Relaxed structures from a DFT study of one Ar atom in amorphous SiOₓ with x = 1.75 (modelled as Si40O70)

They can include metastable forms, forms that only their symmetry keeps from distorting, and reference structures, such as a clean host or a free molecule. Many lattices were held, and may come from another functional. Learned potentials proposed many of the starting structures, and made any amorphous part.

A cell of the film with one added Ar (1 Ar, 70 O and 40 Si atoms), relaxed in r2SCAN+rVV10:
111
Lattice="11.761 0.0238 -0.1017 0.0239 11.9247 -0.0263 -0.1014 -0.0263 11.8076" pbc="T T T"
O 8.776 4.186 -0.086
O 0.975 9.626 -0.005
Si 3.39 4.858 0.065
Si 7.517 3.256 0.305
Si 5.532 5.656 0.468
O 6.365 4.291 0.715
Si 1.793 10.832 0.735
O 10.611 0.657 0.764
Si 0.469 0.876 0.953
O 9.861 7.34 1.043
Si 9.71 11.261 0.988
O 10.995 3.808 1.218
O 1.505 7.381 1.412
O 7.881 2.303 1.546
O 2.622 5.016 1.499
O 5.641 6.516 1.84
O 10.639 10.227 1.802
O 8.368 11.648 1.794
Ar 3.981 1.741 1.938
Si 1.594 5.998 2.296
O 0.816 1.457 2.41
Si 11.441 4.699 2.532
Si 7.934 1.08 2.597
Si 9.599 7.133 2.64
O 8.013 7.113 2.929
Si 2.286 10.137 2.912
O 10.235 5.686 3.045
O 3.549 9.117 3.115
Si 6.486 6.67 3.207
O 6.468 0.905 3.257
Si 11.021 9.783 3.313
O 10.275 8.348 3.513
O 0.869 9.548 3.523
O 9.068 1.306 3.738
O 0.04 3.581 3.798
O 2.146 6.406 3.771
O 2.654 11.463 3.75
Si 0.455 1.998 3.889
O 6.495 5.238 3.977
O 5.738 7.833 4.052
O 10.563 11.021 4.29
Si 4.466 8.761 4.413
Si 10.38 0.738 4.53
O 1.848 1.838 4.727
Si 5.945 1.246 4.752
Si 2.801 0.552 5.004
O 4.34 1.094 4.993
O 6.436 2.761 5.055
O 4.951 10.13 5.122
Si 5.992 4.308 5.194
O 4.367 4.313 5.285
Si 2.418 6.768 5.333
O 3.503 7.978 5.45
O 6.651 0.126 5.708
O 10.163 1.085 6.109
O 1.047 7.238 6.079
Si 5.757 10.865 6.312
O 2.309 11.697 6.314
Si 3.369 4.977 6.402
O 6.601 4.943 6.566
O 2.157 4.05 6.899
O 0.722 2.071 7.138
O 6.55 9.724 7.103
Si 11.161 1.237 7.386
O 1.407 9.462 7.412
O 4.794 11.607 7.372
Si 0.881 7.946 7.526
Si 1.533 11.051 7.593
O 0.033 11.651 7.724
O 3.421 1.915 7.823
Si 2.009 2.753 7.821
O 4.271 5.13 7.76
O 11.09 7.884 7.864
Si 5.872 5.27 7.973
O 8.504 8.481 8.13
Si 4.692 1.002 8.309
O 6.056 1.857 8.28
O 6.064 6.778 8.484
Si 7.281 9.479 8.508
O 1.773 7.149 8.621
O 8.515 2.667 8.685
Si 9.955 8.474 8.831
O 2.282 11.351 9.002
O 6.43 4.282 9.122
O 7.885 10.88 9.078
Si 9.935 2.057 9.2
Si 6.997 2.768 9.229
O 10.349 10.004 9.224
O 1.613 3.005 9.369
O 6.322 8.941 9.703
O 4.515 0.474 9.832
Si 5.563 7.522 9.839
O 9.694 0.629 9.934
O 3.962 7.781 9.928
Si 9.277 11.022 9.895
Si 2.454 7.175 10.098
O 9.734 7.638 10.194
Si 2.989 0.165 10.29
O 10.553 3.065 10.318
Si 2.113 2.262 10.735
O 2.566 5.649 10.66
O 6.974 2.358 10.806
O 6.006 6.615 11.106
O 10.862 5.533 11.152
O 3.191 3.27 11.426
O 9.129 10.551 11.429
Si 10.275 4.086 11.546
Si 10.589 7.109 11.457
O 2.994 11.146 11.586
O 0.836 1.993 11.703
Si 0.956 7.973 11.743

A cell of the film with one added Ar (1 Ar, 70 O and 40 Si atoms), relaxed in r2SCAN+rVV10:
111
Lattice="11.761 0.0238 -0.1017 0.0239 11.9247 -0.0263 -0.1014 -0.0263 11.8076" pbc="T T T"
Si 3.436 4.821 0.138
Si 7.572 3.239 0.267
Si 5.583 5.638 0.45
O 6.436 4.285 0.688
Si 1.814 10.789 0.705
O 10.633 0.623 0.777
Si 0.494 0.832 0.922
O 9.868 7.301 1.034
Ar 5.925 9.776 0.968
Si 9.704 11.244 0.992
O 11.052 3.809 1.156
O 1.493 7.384 1.431
O 7.949 2.294 1.51
O 2.693 5.062 1.57
O 5.688 6.507 1.813
O 10.624 10.174 1.771
O 8.385 11.642 1.829
Si 1.602 6.005 2.318
O 0.888 1.455 2.354
Si 11.461 4.68 2.496
Si 7.923 1.09 2.583
Si 9.614 7.103 2.633
O 8.033 7.099 2.94
Si 2.284 10.106 2.89
O 10.246 5.65 3.021
O 3.515 9.06 3.128
O 6.412 0.962 3.162
Si 6.504 6.653 3.195
Si 11.008 9.765 3.293
O 10.295 8.315 3.505
O 0.858 9.561 3.517
O 0.043 3.546 3.75
O 2.673 11.453 3.689
O 9.011 1.309 3.771
Si 0.448 1.962 3.826
O 2.099 6.421 3.806
O 6.503 5.215 3.951
O 5.735 7.802 4.037
O 10.525 11.011 4.247
Si 4.46 8.719 4.408
Si 10.365 0.731 4.486
Si 5.911 1.245 4.681
O 1.787 1.773 4.74
O 4.311 1.097 4.937
Si 2.788 0.515 4.971
O 6.414 2.744 5.031
O 4.946 10.1 5.088
Si 5.985 4.294 5.166
O 4.361 4.322 5.253
Si 2.409 6.754 5.362
O 3.526 7.936 5.472
O 6.637 0.108 5.602
O 10.243 1.105 6.07
O 1.054 7.244 6.121
Si 5.781 10.844 6.25
O 2.343 11.627 6.281
Si 3.361 4.944 6.391
O 6.599 4.918 6.54
O 2.174 3.98 6.878
O 6.61 9.72 7.031
O 0.813 1.969 7.27
O 4.837 11.574 7.333
Si 11.207 1.167 7.379
O 1.52 9.415 7.508
Si 0.919 7.923 7.582
Si 1.568 11.019 7.582
O 0.033 11.546 7.637
O 4.27 5.087 7.747
O 3.511 1.893 7.816
Si 2.098 2.719 7.864
Si 5.872 5.231 7.949
O 11.125 7.919 7.911
O 8.527 8.486 8.121
Si 4.76 0.953 8.293
O 6.135 1.787 8.262
O 6.068 6.738 8.457
Si 7.288 9.473 8.465
O 8.563 2.68 8.652
O 1.769 7.053 8.656
Si 9.965 8.499 8.85
O 2.276 11.426 8.987
O 6.433 4.236 9.09
O 7.863 10.877 9.062
Si 9.967 2.033 9.171
Si 7.043 2.74 9.2
O 10.333 10.033 9.249
O 1.793 3.048 9.417
O 6.3 8.922 9.63
O 4.575 0.406 9.809
Si 5.569 7.491 9.807
O 3.966 7.72 9.924
Si 9.238 11.036 9.903
O 9.656 0.643 9.951
Si 2.47 7.09 10.125
O 9.727 7.663 10.21
Si 3.043 0.158 10.286
O 10.622 3.061 10.252
O 2.607 5.571 10.707
Si 2.19 2.242 10.781
O 7.015 2.334 10.777
O 10.881 5.535 11.089
O 6.036 6.595 11.076
Si 10.596 7.098 11.445
O 9.07 10.569 11.435
Si 10.328 4.075 11.483
O 0.84 1.914 11.629
O 3.208 3.2 11.623
O 3.02 11.116 11.567
O 8.727 4.128 11.658
Si 0.969 7.936 11.74
O 0.903 9.564 11.754

A cell of the film with one added Ar (1 Ar, 70 O and 40 Si atoms), relaxed in r2SCAN+rVV10:
111
Lattice="11.761 0.0238 -0.1017 0.0239 11.9247 -0.0263 -0.1014 -0.0263 11.8076" pbc="T T T"
Si 1.033 8.005 -0.014
O 0.963 9.634 0.004
Si 3.395 4.862 0.19
Si 7.527 3.281 0.325
Si 5.541 5.682 0.508
O 10.588 0.664 0.844
O 6.396 4.331 0.754
Si 1.773 10.834 0.759
Si 0.449 0.875 0.979
Si 9.66 11.281 1.049
O 9.833 7.341 1.091
O 11.009 3.855 1.21
O 1.456 7.425 1.483
O 7.905 2.331 1.563
O 2.651 5.1 1.622
O 10.581 10.215 1.834
O 5.649 6.562 1.865
O 8.329 11.672 1.87
O 0.849 1.499 2.409
Si 1.562 6.046 2.371
Si 7.88 1.123 2.631
Si 11.42 4.723 2.551
Si 9.578 7.144 2.69
Si 2.25 10.153 2.942
O 7.996 7.143 2.996
O 10.205 5.69 3.081
O 6.373 1.002 3.223
Si 6.466 6.699 3.249
O 3.495 9.118 3.168
Si 10.977 9.802 3.351
O 10.263 8.352 3.565
O 0.828 9.597 3.567
O 2.631 11.499 3.747
O 8.977 1.336 3.813
O 0.001 3.588 3.804
Si 0.409 2.005 3.882
O 2.061 6.463 3.858
O 6.463 5.26 4.002
O 5.699 7.848 4.095
O 10.498 11.048 4.309
Si 10.328 0.768 4.54
Si 4.425 8.77 4.458
Si 5.874 1.291 4.74
O 1.751 1.822 4.793
Si 2.749 0.563 5.027
O 4.273 1.144 4.993
O 6.378 2.791 5.086
O 4.911 10.147 5.146
Si 5.947 4.34 5.22
O 4.323 4.366 5.311
Si 2.37 6.802 5.413
O 3.478 7.992 5.516
O 6.598 0.155 5.665
O 10.196 1.148 6.121
O 1.013 7.286 6.172
Si 5.739 10.892 6.312
O 2.302 11.675 6.336
Si 3.325 4.995 6.448
O 6.564 4.968 6.591
Ar 10.273 4.831 6.783
O 2.133 4.037 6.939
O 6.561 9.767 7.1
O 0.764 2.025 7.313
Si 11.162 1.217 7.429
O 4.79 11.624 7.388
Si 0.876 7.967 7.632
O 1.473 9.461 7.556
Si 1.525 11.065 7.635
O -0.007 11.599 7.69
O 4.237 5.141 7.801
O 3.459 1.942 7.868
Si 2.048 2.771 7.916
Si 5.839 5.283 8.002
O 11.083 7.962 7.96
O 8.484 8.531 8.18
Si 4.71 1.005 8.346
O 6.083 1.842 8.316
O 6.036 6.79 8.511
Si 7.247 9.52 8.53
O 8.514 2.713 8.712
O 1.727 7.099 8.707
Si 9.925 8.545 8.902
O 2.234 11.464 9.042
O 6.398 4.288 9.143
O 7.827 10.923 9.122
Si 9.925 2.076 9.225
Si 6.996 2.787 9.256
O 10.297 10.079 9.293
O 1.739 3.09 9.47
O 6.263 8.968 9.701
O 4.526 0.459 9.862
Si 5.531 7.536 9.863
O 9.625 0.687 10.011
O 3.927 7.763 9.972
Si 9.206 11.08 9.957
Si 2.431 7.134 10.175
Si 2.997 0.201 10.34
O 10.579 3.106 10.305
O 9.691 7.713 10.265
Si 2.14 2.284 10.834
O 6.961 2.384 10.834
O 2.567 5.616 10.76
O 10.835 5.578 11.138
O 5.992 6.635 11.13
Si 10.283 4.119 11.536
Si 10.558 7.142 11.499
O 9.046 10.603 11.487
O 2.981 11.159 11.621
O 0.791 1.958 11.685
O 3.162 3.242 11.672
O 8.684 4.168 11.714

A cell of the film (70 O and 40 Si atoms), relaxed in r2SCAN+rVV10:
110
Lattice="11.761 0.0238 -0.1017 0.0239 11.9247 -0.0263 -0.1014 -0.0263 11.8076" pbc="T T T"
Si 3.417 4.843 0.153
Si 7.551 3.263 0.283
Si 5.563 5.663 0.465
O 6.418 4.312 0.709
Si 1.796 10.814 0.718
O 10.61 0.645 0.803
Si 0.472 0.854 0.938
Si 9.683 11.262 1.008
O 9.853 7.321 1.052
O 11.034 3.832 1.171
O 1.478 7.406 1.442
O 7.925 2.311 1.521
O 2.674 5.082 1.585
O 5.674 6.546 1.821
O 10.603 10.196 1.792
O 8.351 11.654 1.829
Si 1.583 6.028 2.331
O 0.875 1.478 2.367
Si 11.443 4.702 2.511
Si 7.9 1.104 2.59
Si 9.599 7.124 2.651
Si 2.271 10.131 2.901
O 10.227 5.669 3.039
O 8.018 7.122 2.959
O 3.516 9.096 3.127
O 6.394 0.984 3.18
Si 6.487 6.679 3.207
Si 10.998 9.783 3.31
O 10.284 8.334 3.523
O 0.848 9.577 3.526
O 2.653 11.476 3.706
O 8.997 1.316 3.773
Si 0.432 1.984 3.839
O 0.027 3.567 3.764
O 2.08 6.445 3.818
O 6.479 5.237 3.956
O 5.719 7.826 4.054
O 10.519 11.029 4.268
Si 4.446 8.748 4.418
Si 10.35 0.749 4.497
Si 5.893 1.271 4.698
O 1.77 1.797 4.755
Si 2.769 0.539 4.988
O 4.293 1.121 4.953
O 6.394 2.771 5.046
O 4.933 10.126 5.105
Si 5.964 4.321 5.176
O 4.34 4.349 5.267
Si 2.389 6.783 5.373
O 3.499 7.972 5.476
O 6.62 0.135 5.622
O 10.222 1.13 6.079
O 1.033 7.269 6.131
Si 5.762 10.871 6.269
O 2.323 11.65 6.297
Si 3.343 4.975 6.406
O 6.581 4.952 6.546
O 2.154 4.014 6.897
O 6.586 9.748 7.056
O 0.789 2.003 7.277
O 4.814 11.603 7.347
Si 11.186 1.197 7.388
O 1.488 9.439 7.525
Si 0.893 7.945 7.594
Si 1.545 11.043 7.597
O 0.013 11.578 7.652
O 3.486 1.921 7.826
O 4.255 5.119 7.76
Si 2.074 2.749 7.876
O 11.099 7.932 7.921
Si 5.857 5.264 7.958
O 8.502 8.508 8.142
Si 4.736 0.984 8.305
O 6.109 1.82 8.275
O 6.052 6.772 8.467
Si 7.267 9.5 8.489
O 8.541 2.699 8.667
O 1.745 7.074 8.667
Si 9.944 8.519 8.863
O 2.256 11.446 9.002
O 6.421 4.269 9.097
O 7.849 10.902 9.081
Si 9.947 2.057 9.184
Si 7.022 2.769 9.212
O 10.318 10.054 9.253
O 1.768 3.071 9.431
O 6.279 8.95 9.657
O 4.551 0.437 9.821
Si 5.548 7.518 9.819
O 3.944 7.745 9.93
Si 9.229 11.058 9.915
O 9.648 0.665 9.966
Si 2.45 7.113 10.135
O 9.709 7.688 10.226
Si 3.022 0.181 10.3
O 10.6 3.086 10.266
O 2.589 5.596 10.722
Si 2.165 2.264 10.795
O 6.989 2.367 10.79
O 10.862 5.558 11.104
O 6.01 6.615 11.084
O 9.07 10.583 11.445
Si 10.307 4.099 11.498
Si 10.578 7.121 11.461
O 0.814 1.937 11.643
O 3.184 3.222 11.636
O 3.005 11.139 11.582
O 8.708 4.152 11.676
Si 0.951 7.96 11.753
O 0.885 9.588 11.768
